Relaxed structures: P42/mnm TaO2(100) on P3121 AlAsO4(0001)

6 cells of TaO2(100) on 4 of AlAsO4(0001), with [010] along [11-20]; the film is strained by +0.3% and +0.2% in the plane and −0.4% along its normal. The learned potential PET-MAD placed the film on the substrate, for up to three pairs of terminations. DFT then relaxed up to 6 Å on each side of the interface, with the rest of the substrate held and the rest of the film rigid, and the same atoms of each slab alone.

The interface (20 Al, 20 As, 140 O and 30 Ta atoms), relaxed in r2SCAN+rVV10:
210
Lattice="9.917 0 0 -4.9585 8.5884 0 0 0 44.8" pbc="T T F"
O 3.494 8.471 7.052
O 1.293 5.022 7.332
O -2.058 8.518 7.326
O -1.445 3.901 7.45
Al 4.256 1.014 7.532
O 5.782 4.18 7.494
O 5.675 0.034 7.765
Al -2.66 5.194 7.834
As 7.442 0.261 8.232
As 0.023 4.566 8.197
O 3.868 2.511 8.41
O -3.512 6.684 8.539
As 4.735 3.927 8.822
As -2.834 8.201 8.848
O -1.172 5.628 9.023
O 7.306 1.677 9.096
O 1.161 0.906 9.236
O 3.72 5.197 9.186
O 0.611 3.686 9.555
O 2.937 7.861 9.62
O -1.623 8.152 9.993
O 5.757 3.74 10.104
Al 1.283 2.336 10.398
Al 3.776 6.564 10.394
Al 6.499 2.178 10.526
Al -1.051 6.541 10.524
O 5.448 6.797 11.047
O 2.931 2.506 11.058
O 0.546 6.844 11.065
O 7.91 2.769 11.28
O 5.39 1.583 11.792
O 0.441 1.688 11.801
O 2.933 5.977 11.828
O -2.026 5.998 11.868
As -1.114 1.929 12.388
As 3.845 1.929 12.388
As -3.593 6.223 12.388
As 1.366 6.223 12.388
O 3.237 0.441 12.881
O 8.195 0.441 12.881
O 0.758 4.735 12.881
O 5.716 4.735 12.881
O -1.241 2.978 13.702
O 3.717 2.978 13.702
O -3.72 7.272 13.702
O 1.238 7.272 13.702
Al 2.241 0 14.256
Al 7.199 0 14.256
Al -0.239 4.294 14.256
Al 4.72 4.294 14.256
O 1.238 1.317 14.81
O 6.197 1.317 14.81
O -1.241 5.611 14.81
O 3.717 5.611 14.81
O 0.758 3.853 15.631
O 5.716 3.853 15.631
O -1.722 8.147 15.631
O 3.237 8.147 15.631
As 1.366 2.365 16.124
As 6.324 2.365 16.124
As -1.114 6.66 16.124
As 3.845 6.66 16.124
O 2.958 2.583 16.616
O 7.917 2.583 16.616
O 0.479 6.877 16.616
O 5.437 6.877 16.616
O 0.521 1.73 17.438
O 5.48 1.73 17.438
O -1.958 6.025 17.438
O 3 6.025 17.438
Al -1.12 1.94 17.991
Al 3.838 1.94 17.991
Al -3.6 6.235 17.991
Al 1.359 6.235 17.991
O 3.199 0.414 18.545
O 8.158 0.414 18.545
O 0.72 4.708 18.545
O 5.679 4.708 18.545
O -1.236 3.024 19.366
O 3.722 3.024 19.366
O -3.716 7.318 19.366
O 1.243 7.318 19.366
As 2.221 0.009 19.849
As -0.263 4.307 19.836
As 4.702 4.29 19.823
As 2.263 8.56 19.894
O 3.833 5.657 20.192
O -1.051 5.699 20.334
O 1.141 1.175 20.391
O 6.121 1.119 20.452
O -1.676 8.261 21.102
O 0.591 3.803 21.17
O 5.563 3.802 21.165
O 3.307 8.128 21.161
Al -0.787 6.865 21.632
Al 3.865 6.534 21.693
Al 1.038 2.247 21.775
Al 5.927 2.226 21.815
O 7.59 2.4 22.319
O 2.611 2.484 22.42
O 2.657 5.683 22.565
O 0.607 7.394 22.598
O 5.267 6.189 22.724
O -1.918 6.144 22.84
O 0.03 1.846 23.235
O 4.981 2.015 23.301
O -3.474 8.461 23.32
As 1.498 6.278 23.592
As -3.37 6.834 23.569
O 0.348 5.053 23.695
As 8.309 2.206 23.804
As 3.459 2.496 23.855
Al -1.242 5.372 24.415
Al 0.909 0.956 24.71
O -1.878 3.689 24.685
O 3.118 3.866 24.735
O 7.798 0.988 24.821
O 2.706 1.315 24.914
O 2.237 6.848 24.987
O -2.782 6.282 25.064
O 5.032 8.228 25.604
O 0.15 2.266 25.72
O 4.733 5.449 25.848
O -0.604 7.935 25.895
O 4.871 2.433 25.962
O -0.55 5.372 26.035
Ta 3.707 6.982 26.534
Ta 3.901 0.971 26.695
Ta -1.13 3.538 26.749
Ta 3.954 4 26.707
Ta 8.768 0.971 26.773
Ta -1.441 6.672 27.268
O 2.708 2.509 27.528
O 2.652 5.327 27.501
O -2.358 4.946 27.634
O -2.412 8.411 27.6
O 7.529 2.348 27.711
O 2.504 8.119 27.665
O 0.188 3.815 28.11
O 4.983 6.784 28.078
O 0.204 0.979 28.245
O 5.044 0.961 28.227
O 5.135 3.848 28.221
O 0.065 6.71 28.373
Ta 1.388 2.474 29.123
Ta 1.374 5.156 29.141
Ta 6.27 5.432 29.108
Ta -3.657 7.995 29.125
Ta 6.255 2.349 29.221
Ta 1.332 8.253 29.227
O 2.462 0.984 30.154
O 7.435 1.005 30.236
O 2.529 3.844 30.178
O 7.356 3.855 30.196
O 2.433 6.682 30.172
O -2.503 6.686 30.311
O -0.004 2.439 30.607
O -0.009 5.244 30.607
O 4.918 5.281 30.635
O 4.962 2.415 30.705
O -0.001 8.104 30.693
O 4.936 8.137 30.662
Ta 3.829 0.977 31.629
Ta 8.787 0.977 31.629
Ta -1.13 3.84 31.629
Ta 3.829 3.84 31.629
Ta -1.13 6.703 31.629
Ta 3.829 6.703 31.629
O 2.753 2.405 32.696
O 7.712 2.405 32.696
O -2.205 5.268 32.696
O 2.753 5.268 32.696
O -2.205 8.131 32.696
O 2.753 8.131 32.696
O 0.231 0.979 33.102
O 5.19 0.979 33.102
O 0.231 3.842 33.102
O 5.19 3.842 33.102
O 0.231 6.705 33.102
O 5.19 6.705 33.102
Ta 1.369 2.413 34.088
Ta 6.328 2.413 34.088
Ta 1.369 5.276 34.088
Ta 6.328 5.276 34.088
Ta -3.589 8.139 34.088
Ta 1.369 8.139 34.088
O 2.5 0.979 35.152
O 7.458 0.979 35.152
O 2.5 3.841 35.152
O 7.458 3.841 35.152
O -2.459 6.704 35.152
O 2.5 6.704 35.152
O 0.15 2.41 35.727
O 5.109 2.41 35.727
O 0.15 5.273 35.727
O 5.109 5.273 35.727
O 0.15 8.136 35.727
O 5.109 8.136 35.727
Ta 3.864 0.982 36.478
Ta 8.823 0.982 36.478
Ta -1.094 3.844 36.478
Ta 3.864 3.844 36.478
Ta -1.094 6.707 36.478
Ta 3.864 6.707 36.478
O 3.473 2.412 37.725
O 8.431 2.412 37.725
O -1.486 5.275 37.725
O 3.472 5.275 37.725
O -1.486 8.137 37.725
O 3.473 8.137 37.725

The strained slab of P42/mnm TaO2(100) alone (60 O and 30 Ta atoms), relaxed in r2SCAN+rVV10:
90
Lattice="9.917 0 0 -4.9585 8.5884 0 0 0 25.6" pbc="T T F"
O -0.937 8.106 6.651
O 4.059 8.264 6.666
O -0.543 2.389 6.891
O 4.564 2.456 6.938
O 4.568 5.324 6.94
O -0.532 5.388 6.898
Ta 3.824 0.909 7.94
Ta -1.023 3.886 7.898
Ta 3.83 6.87 7.943
Ta 4.044 3.89 8.024
Ta -1.131 6.837 8.142
Ta 8.789 0.945 8.158
O 2.686 2.499 8.689
O 7.59 2.532 8.741
O -2.328 5.255 8.735
O 2.684 5.276 8.683
O 2.505 8.072 8.764
O -2.452 8.292 8.775
O 5.191 1.021 9.289
O 0.263 3.886 9.256
O 5.186 6.757 9.299
O 0.286 1.05 9.392
O 5.281 3.889 9.421
O 0.283 6.731 9.383
Ta 6.393 2.335 10.388
Ta 1.453 2.569 10.37
Ta 1.448 5.215 10.367
Ta 6.395 5.44 10.388
Ta -3.558 8.064 10.421
Ta 1.398 8.302 10.415
O 2.559 1.027 11.326
O 7.501 3.887 11.337
O 2.562 6.75 11.319
O 7.565 1.019 11.419
O 2.648 3.891 11.358
O -2.346 6.752 11.413
O 0.083 2.478 11.805
O 5.049 2.488 11.829
O 0.087 5.301 11.806
O 5.06 5.295 11.841
O 0.062 8.139 11.825
O 5.016 8.233 11.823
Ta 3.929 1.029 12.842
Ta 8.888 1.029 12.842
Ta -1.03 3.892 12.842
Ta 3.929 3.892 12.842
Ta -1.03 6.755 12.842
Ta 3.929 6.755 12.842
O 2.853 2.457 13.909
O 7.812 2.457 13.909
O -2.105 5.32 13.909
O 2.853 5.32 13.909
O -2.105 8.183 13.909
O 2.853 8.183 13.909
O 0.331 1.031 14.314
O 5.29 1.031 14.314
O 0.331 3.894 14.314
O 5.29 3.894 14.314
O 0.331 6.757 14.314
O 5.29 6.757 14.314
Ta 1.47 2.466 15.301
Ta 6.428 2.466 15.301
Ta 1.47 5.328 15.301
Ta 6.428 5.328 15.301
Ta -3.489 8.191 15.301
Ta 1.47 8.191 15.301
O 2.6 1.03 16.364
O 7.559 1.03 16.364
O 2.6 3.893 16.364
O 7.559 3.893 16.364
O -2.358 6.756 16.364
O 2.6 6.756 16.364
O 0.25 2.462 16.94
O 5.209 2.462 16.94
O 0.25 5.325 16.94
O 5.209 5.325 16.94
O -4.708 8.188 16.94
O 0.25 8.188 16.94
Ta 3.964 1.034 17.691
Ta 8.923 1.034 17.691
Ta -0.994 3.896 17.691
Ta 3.964 3.896 17.691
Ta -0.994 6.759 17.691
Ta 3.964 6.759 17.691
O -1.386 2.464 18.938
O 3.573 2.464 18.938
O -1.386 5.327 18.938
O 3.573 5.327 18.938
O -1.386 8.189 18.938
O 3.573 8.189 18.938
